Relaxed point defects in AgCuAl2Se4 (I-4)

Each is one defect in a periodic cell, named by the atoms that it adds and removes. Nearby atoms may have rearranged, and its site needn't be the most stable one. Unless it was free, the lattice is the bulk crystal's, which may come from another functional.

Al in place of one Ag atom (Ag5Al13Cu6Se24, charge +2), loosely relaxed in r2SCAN:
48
Lattice="2.8875 -8.6625 -5.5339 2.8875 8.6625 -5.5339 8.6625 -2.8875 5.5339" pbc="T T T"
Cu 5.806 -2.844 -8.334
Al 8.667 -0.091 -8.259
Cu 5.745 2.865 -8.338
Se 4.422 -4.397 -7.025
Se 4.426 1.34 -6.994
Se 7.12 -1.351 -6.95
Al 5.768 -5.763 -5.61
Ag 8.592 -2.979 -5.477
Ag 2.894 -2.86 -5.535
Al 5.754 0.005 -5.503
Al 11.524 0.008 -5.483
Ag 2.902 2.888 -5.526
Al 5.792 5.766 -5.465
Se 4.339 -7.257 -4.181
Se 12.985 -4.294 -4.19
Se 10.184 -1.38 -4.101
Se 7.111 1.376 -4.088
Se 4.438 4.413 -4.063
Se 7.017 -4.49 -4.028
Se 4.404 -1.344 -4.047
Cu 8.667 -5.78 -2.775
Al 5.736 -2.88 -2.763
Al 11.538 -2.815 -2.751
Cu 8.628 -0.017 -2.787
Al 5.782 2.878 -2.771
Al 11.475 2.883 -2.807
Cu 2.859 0.008 -2.714
Cu 8.707 5.742 -2.734
Se 7.322 -7.371 -1.493
Se 4.168 -4.198 -1.488
Se 10.05 -4.225 -1.51
Se 7.285 -1.565 -1.471
Se 10.026 1.521 -1.483
Se 7.292 4.23 -1.45
Se 10.154 -10.077 -1.361
Se 4.262 1.544 -1.449
Se 1.404 -1.456 -1.348
Ag 5.754 -5.769 -0.05
Al 8.674 -2.894 -0.053
Al 8.675 2.87 -0.075
Al 11.549 -11.545 -0.001
Ag 5.832 0.034 0.024
Se 7.323 -4.244 1.413
Se 10.015 -1.557 1.434
Se 9.99 -7.268 1.456
Se 4.271 -1.53 1.48
Se 7.399 1.56 1.481
Al 8.759 0.01 2.71

Al in place of one Ag atom (Ag5Al13Cu6Se24, charge +1, atomic moments summing to 0.5 μB), relaxed in r2SCAN:
48
Lattice="2.8875 -8.6625 -5.5339 2.8875 8.6625 -5.5339 8.6625 -2.8875 5.5339" pbc="T T T"
Cu 5.812 -2.85 -8.333
Al 8.645 -0.05 -8.304
Se 4.424 -4.407 -7.029
Se 7.134 -1.336 -6.965
Se 4.418 1.344 -6.979
Al 5.735 -5.791 -5.591
Ag 2.889 -2.888 -5.535
Ag 8.633 -2.937 -5.492
Al 5.763 0.001 -5.512
Al 11.469 0.084 -5.502
Ag 2.882 2.886 -5.505
Ag 8.664 2.887 -5.512
Al 5.882 5.691 -5.494
Se 4.308 -7.305 -4.237
Se 7.035 -4.469 -4.078
Se 12.941 -4.313 -4.104
Se 4.422 -1.36 -4.064
Se 10.197 -1.36 -4.08
Se 7.105 1.359 -4.062
Se 4.462 4.405 -4.07
Cu 2.875 -5.833 -2.834
Cu 8.661 -5.762 -2.788
Al 5.755 -2.899 -2.772
Cu 8.649 -0.009 -2.761
Al 5.785 2.884 -2.757
Al 11.528 -2.838 -2.727
Cu 2.887 0.018 -2.744
Al 11.546 2.899 -2.747
Se 7.255 -7.31 -1.508
Se 4.254 -4.289 -1.502
Se 10.02 -4.219 -1.47
Se 7.283 -1.572 -1.462
Se 4.258 1.553 -1.45
Se 10.035 1.553 -1.458
Se 7.305 4.235 -1.454
Se 10.021 -9.887 -1.397
Se 1.621 -1.603 -1.395
Al 8.649 -2.895 -0.007
Ag 5.793 0.001 0.021
Al 8.687 2.91 -0.038
Se 7.358 1.574 1.443
Se 9.981 -7.277 1.471
Se 7.337 -4.242 1.485
Se 4.262 -1.544 1.49
Se 9.978 -1.534 1.471
Al 8.686 0.05 2.728
Cu 5.835 -2.87 2.838
Al 8.589 -2.982 5.311

Al in place of one Cu atom (Ag6Al13Cu5Se24, charge +2), loosely relaxed in r2SCAN:
48
Lattice="2.8875 -8.6625 -5.5339 2.8875 8.6625 -5.5339 8.6625 -2.8875 5.5339" pbc="T T T"
Cu 5.763 -2.896 -8.296
Al 5.775 2.887 -8.299
Al 8.697 -0.043 -8.235
Se 4.388 -4.434 -7.005
Se 7.128 -1.343 -6.989
Se 4.432 1.351 -6.999
Al 5.799 -5.705 -5.589
Al 11.538 -0.085 -5.592
Ag 2.915 -2.865 -5.541
Ag 8.667 -2.905 -5.526
Ag 14.409 -2.889 -5.541
Al 5.84 -0.014 -5.49
Ag 8.67 2.844 -5.517
Al 5.693 5.795 -5.479
Se 4.431 -7.113 -4.067
Se 7.112 -4.432 -4.059
Se 12.895 -4.422 -4.083
Se 4.431 -1.335 -4.076
Se 10.206 -1.348 -4.073
Se 4.421 4.396 -4.051
Se 7.109 1.376 -4.049
Cu 8.705 -5.779 -2.767
Al 5.807 -2.858 -2.835
Al 11.52 -2.92 -2.846
Cu 2.876 0.026 -2.76
Cu 8.662 5.746 -2.785
Cu 8.632 -0.013 -2.748
Al 5.767 2.889 -2.733
Al 11.514 2.92 -2.713
Se 10.038 -10.018 -1.504
Se 7.327 -7.326 -1.459
Se 4.224 -4.232 -1.459
Se 10.049 -4.21 -1.463
Se 7.271 -1.57 -1.451
Se 1.529 -1.543 -1.462
Se 10.017 1.543 -1.472
Se 7.304 4.224 -1.46
Se 4.234 1.551 -1.444
Al 8.669 -2.888 -0.017
Ag 5.776 0.015 0.016
Ag 11.53 0.03 0.014
Al 8.658 2.884 -0.012
Se 7.342 -4.272 1.43
Se 10.004 -1.534 1.438
Se 7.338 1.527 1.447
Se 10.017 -7.329 1.452
Se 4.208 -1.527 1.451
Al 8.669 -0.003 2.726

Al in place of one Cu atom (Ag6Al13Cu5Se24, charge +1, atomic moments summing to 0.5 μB), relaxed in r2SCAN:
48
Lattice="2.8875 -8.6625 -5.5339 2.8875 8.6625 -5.5339 8.6625 -2.8875 5.5339" pbc="T T T"
Cu 5.761 -2.898 -8.276
Al 8.789 -0.127 -8.267
Se 4.415 -4.468 -6.973
Se 7.148 -1.347 -6.994
Se 4.451 1.342 -6.99
Al 5.827 -5.781 -5.563
Ag 2.923 -2.885 -5.536
Ag 8.665 -2.881 -5.504
Ag 14.411 -2.878 -5.501
Al 5.836 -0.017 -5.504
Al 11.547 -0.013 -5.531
Al 5.716 5.775 -5.524
Se 4.611 -7.283 -4.09
Se 7.114 -4.437 -4.061
Se 12.876 -4.423 -4.055
Se 4.449 -1.35 -4.074
Se 10.226 -1.345 -4.05
Se 7.127 1.378 -4.068
Se 4.433 4.41 -4.057
Al 2.851 -5.806 -3.042
Cu 8.682 -5.789 -2.754
Al 5.786 -2.89 -2.807
Al 11.533 -2.905 -2.787
Cu 2.873 0.011 -2.77
Al 5.788 2.893 -2.759
Cu 8.657 0.011 -2.747
Al 11.415 3.024 -2.723
Cu 8.653 5.767 -2.724
Se 4.179 -4.258 -1.513
Se 7.283 -1.566 -1.477
Se 1.507 -1.53 -1.454
Se 4.267 1.544 -1.48
Se 10.029 -9.992 -1.442
Se 7.317 -7.349 -1.449
Se 10.034 -4.216 -1.448
Se 10.003 1.577 -1.44
Se 7.291 4.219 -1.431
Ag 5.768 -5.787 -0.03
Al 8.654 -2.875 -0.013
Ag 5.784 0.007 0.002
Ag 11.551 0.032 -0.006
Al 8.639 2.881 0.025
Se 7.25 -4.183 1.42
Se 4.275 -1.606 1.419
Se 9.996 -1.524 1.442
Se 9.843 -7.126 1.454
Se 7.33 1.509 1.479
Al 8.667 -0.016 2.768

One Cu vacancy (Ag16Al32Cu15Se64, charge -1), relaxed in r2SCAN:
127
Lattice="0 -11.55 -11.0677 -11.55 0 -11.0677 11.55 0 -11.0677" pbc="T T T"
Al -2.878 -11.543 -30.393
Se -1.319 -10.235 -29.195
Al -0.042 -11.547 -27.706
Ag -2.827 -8.709 -27.737
Se -4.438 -10.171 -26.223
Se 1.316 -10.192 -26.236
Se -1.318 -7.129 -26.236
Cu -8.667 -11.547 -24.891
Cu -2.888 -11.547 -24.919
Cu 2.873 -11.543 -24.925
Al -5.772 -8.666 -24.9
Al -0.002 -8.661 -24.934
Al 5.768 -8.656 -24.899
Se -7.296 -9.983 -23.591
Se -1.528 -9.983 -23.604
Se 4.236 -9.989 -23.599
Se -4.239 -7.334 -23.602
Se 1.525 -7.34 -23.605
Se -1.535 -4.21 -23.597
Ag 0.001 -5.774 -22.156
Ag -11.507 -11.488 -22.084
Ag 5.776 -11.541 -22.143
Al -8.668 -8.699 -22.085
Al -2.886 -8.662 -22.136
Al 2.884 -8.658 -22.135
Al 8.664 -8.621 -22.083
Al -2.881 -2.88 -22.123
Se -4.219 -10.019 -20.672
Se 1.558 -10.026 -20.675
Se 7.328 -10.038 -20.668
Se -7.332 -7.282 -20.67
Se -1.561 -7.295 -20.675
Se 4.215 -7.301 -20.671
Se -4.215 -4.253 -20.676
Se 1.557 -4.252 -20.677
Se -1.564 -1.512 -20.68
Se -9.988 -9.978 -20.604
Al -8.677 -11.533 -19.401
Al -2.892 -11.548 -19.367
Cu -5.791 -8.661 -19.366
Cu -0.001 -8.661 -19.372
Cu 5.788 -8.661 -19.363
Al -2.89 -5.772 -19.359
Al 2.888 -5.773 -19.367
Cu -0.002 -2.874 -19.378
Cu 5.773 -2.885 -19.363
Al -8.677 -5.78 -19.326
Se -7.149 -10.221 -18.052
Se -1.362 -10.221 -18.056
Se 4.414 -10.223 -18.053
Se -10.236 -7.089 -18.127
Se -4.418 -7.099 -18.053
Se 1.358 -7.1 -18.055
Se 7.145 -7.098 -18.051
Se 4.414 -4.45 -18.055
Se -7.122 -4.434 -18.055
Se -1.355 -4.447 -18.059
Se -4.433 -1.34 -18.053
Se 1.369 -1.331 -18.059
Ag -8.725 -8.611 -16.667
Al -5.786 -11.537 -16.603
Al 0 -11.544 -16.588
Ag -2.889 -8.659 -16.6
Ag 2.886 -8.663 -16.599
Al -5.782 -5.77 -16.592
Al -0.004 -5.776 -16.588
Al 5.782 -5.781 -16.603
Ag -2.892 -2.891 -16.606
Ag 2.881 -2.886 -16.61
Al -5.771 0 -16.591
Se -7.115 -7.149 -15.154
Se -4.453 -10.186 -15.134
Se 1.321 -10.179 -15.125
Se -1.327 -7.14 -15.125
Se 4.45 -7.133 -15.135
Se -10.227 -4.397 -15.137
Se -4.45 -4.414 -15.129
Se 1.328 -4.417 -15.131
Se 7.099 -4.408 -15.14
Se -7.105 -1.356 -15.13
Se -1.327 -1.374 -15.137
Se 4.448 -1.361 -15.14
Cu -8.666 -5.774 -13.851
Cu 8.675 -5.779 -13.858
Cu -2.885 -11.534 -13.82
Al -0.003 -8.659 -13.791
Cu -2.888 -5.775 -13.821
Cu 2.882 -5.787 -13.82
Al -11.548 -2.881 -13.826
Al -5.777 -2.885 -13.828
Al -0.006 -2.891 -13.826
Al 5.774 -2.885 -13.83
Se -1.541 -9.977 -12.495
Se -4.259 -7.338 -12.522
Se 1.536 -7.343 -12.496
Se -7.313 -4.21 -12.529
Se -1.518 -4.222 -12.507
Se 4.245 -4.208 -12.523
Se -4.243 -1.559 -12.529
Se 1.532 -1.563 -12.53
Se 7.303 -1.563 -12.523
Se -10.037 -1.548 -12.508
Ag -5.779 -5.767 -11.076
Ag 5.773 -5.78 -11.077
Al -8.664 -2.878 -11.063
Al -2.89 -2.89 -11.063
Al 2.879 -2.891 -11.055
Ag -5.778 -0.003 -11.076
Ag -0.001 0.001 -11.087
Ag -0.047 -5.834 -11.016
Se 1.56 -4.259 -9.612
Se -4.227 -4.235 -9.605
Se -7.328 -1.534 -9.605
Se -1.561 -1.518 -9.609
Se 4.212 -1.518 -9.608
Se -1.568 -7.34 -9.535
Al -2.879 -5.785 -8.333
Cu 0 -2.898 -8.31
Cu 5.773 -2.887 -8.311
Al 2.887 0 -8.291
Se -1.373 -4.439 -6.992
Se -4.418 -1.319 -6.987
Se 1.351 -1.324 -6.989
Al 0.039 -5.774 -5.571
Ag -2.885 -2.884 -5.542
Ag 2.889 -2.884 -5.539
Se -1.332 -1.353 -4.062

One Ag vacancy (Ag15Al32Cu16Se64, charge -1), relaxed in r2SCAN:
127
Lattice="0 -11.55 -11.0677 -11.55 0 -11.0677 11.55 0 -11.0677" pbc="T T T"
Se -1.356 -10.226 -29.145
Al 0.002 -11.548 -27.689
Se -4.45 -10.18 -26.212
Se 1.329 -10.186 -26.216
Se -1.325 -7.14 -26.213
Cu 2.893 -11.548 -24.913
Al -5.787 -8.67 -24.888
Al 0.003 -8.663 -24.904
Se -7.322 -9.991 -23.601
Se -1.53 -9.987 -23.595
Se 4.252 -9.988 -23.593
Se -4.247 -7.336 -23.595
Se 1.528 -7.335 -23.595
Se -1.53 -4.205 -23.597
Ag -5.793 -11.547 -22.151
Ag 0.002 -11.549 -22.146
Al -8.71 -8.706 -22.107
Al -2.889 -8.659 -22.129
Al 2.893 -8.659 -22.134
Ag -5.774 -5.775 -22.128
Ag 0.006 -5.755 -22.144
Al -2.836 -2.843 -22.103
Se -10.072 -10.155 -20.818
Se -1.471 -1.395 -20.814
Se -4.215 -10.03 -20.676
Se 1.562 -10.023 -20.674
Se 7.346 -10.019 -20.674
Se -7.349 -7.312 -20.683
Se -1.558 -7.294 -20.675
Se 4.217 -7.293 -20.675
Se -4.2 -4.237 -20.681
Se 1.558 -4.229 -20.672
Cu -11.487 -8.738 -19.451
Al -8.698 -11.516 -19.423
Al -2.885 -11.548 -19.361
Cu -5.78 -8.662 -19.378
Cu 0.001 -8.658 -19.368
Cu 5.782 -8.666 -19.38
Al -8.664 -5.79 -19.368
Al -2.885 -5.759 -19.367
Al 2.88 -5.758 -19.38
Cu -0.058 -2.816 -19.445
Al -2.849 -0.034 -19.423
Se -7.14 -10.228 -18.075
Se -1.354 -10.226 -18.054
Se 4.418 -10.222 -18.058
Se -10.205 -7.115 -18.08
Se -4.414 -7.096 -18.066
Se 1.363 -7.093 -18.059
Se 7.136 -7.098 -18.062
Se -7.135 -4.455 -18.067
Se -1.343 -4.435 -18.078
Se 4.42 -4.45 -18.063
Se -4.407 -1.32 -18.073
Se 1.36 -1.322 -18.075
Al -5.775 -11.539 -16.601
Ag -8.661 -8.661 -16.629
Ag -2.89 -8.66 -16.607
Ag 2.877 -8.667 -16.6
Ag 8.673 -8.675 -16.628
Al -11.537 -5.773 -16.597
Al -5.775 -5.775 -16.6
Al -0.009 -5.775 -16.596
Al 5.778 -5.773 -16.597
Ag -8.654 -2.888 -16.607
Ag -2.886 -2.889 -16.628
Ag 2.885 -2.873 -16.628
Al -5.771 -0.008 -16.6
Se -4.432 -10.196 -15.128
Se 1.327 -10.182 -15.129
Se -7.098 -7.143 -15.143
Se -1.325 -7.146 -15.132
Se 4.451 -7.136 -15.14
Se -10.221 -4.401 -15.133
Se -4.451 -4.405 -15.145
Se 1.329 -4.406 -15.146
Se 7.104 -4.409 -15.139
Se -7.115 -1.35 -15.127
Se -1.326 -1.361 -15.149
Se 4.454 -1.366 -15.143
Cu -2.816 -11.488 -13.771
Al -5.759 -8.663 -13.834
Al -0.035 -8.698 -13.78
Cu -8.658 -5.771 -13.843
Cu -2.889 -5.777 -13.845
Cu 2.886 -5.776 -13.837
Cu 8.67 -5.77 -13.836
Al -11.512 -2.85 -13.779
Al -5.789 -2.886 -13.834
Al 0 -2.884 -13.838
Al 5.792 -2.876 -13.819
Cu -8.731 -0.06 -13.771
Cu -2.889 0 -13.847
Se -4.23 -7.351 -12.524
Se 1.534 -7.342 -12.532
Se -7.316 -4.198 -12.522
Se -1.526 -4.213 -12.529
Se 4.252 -4.211 -12.526
Se -4.248 -1.562 -12.529
Se 1.533 -1.561 -12.528
Se 7.328 -1.558 -12.532
Se -1.394 -10.078 -12.391
Se -10.152 -1.471 -12.39
Al -2.839 -8.711 -11.098
Ag -5.773 -5.776 -11.094
Ag -0.001 -5.791 -11.079
Al -2.889 -2.889 -11.067
Al 2.892 -2.888 -11.061
Al -8.707 -2.836 -11.097
Ag 5.8 -0.002 -11.08
Se -1.552 -7.317 -9.607
Se -4.213 -4.254 -9.608
Se 1.561 -4.253 -9.608
Se -7.34 -1.527 -9.608
Se -1.559 -1.524 -9.607
Se 4.218 -1.517 -9.608
Al -2.875 -5.79 -8.313
Cu -5.777 -2.883 -8.312
Cu 0.003 -2.89 -8.301
Cu 5.781 -2.887 -8.307
Al 2.888 0.001 -8.292
Se -1.359 -4.455 -6.993
Se -4.413 -1.326 -6.989
Se 1.358 -1.323 -6.986
Ag -2.87 -2.881 -5.533
Al 0.002 0.001 -5.505
Se -1.324 -1.365 -4.06
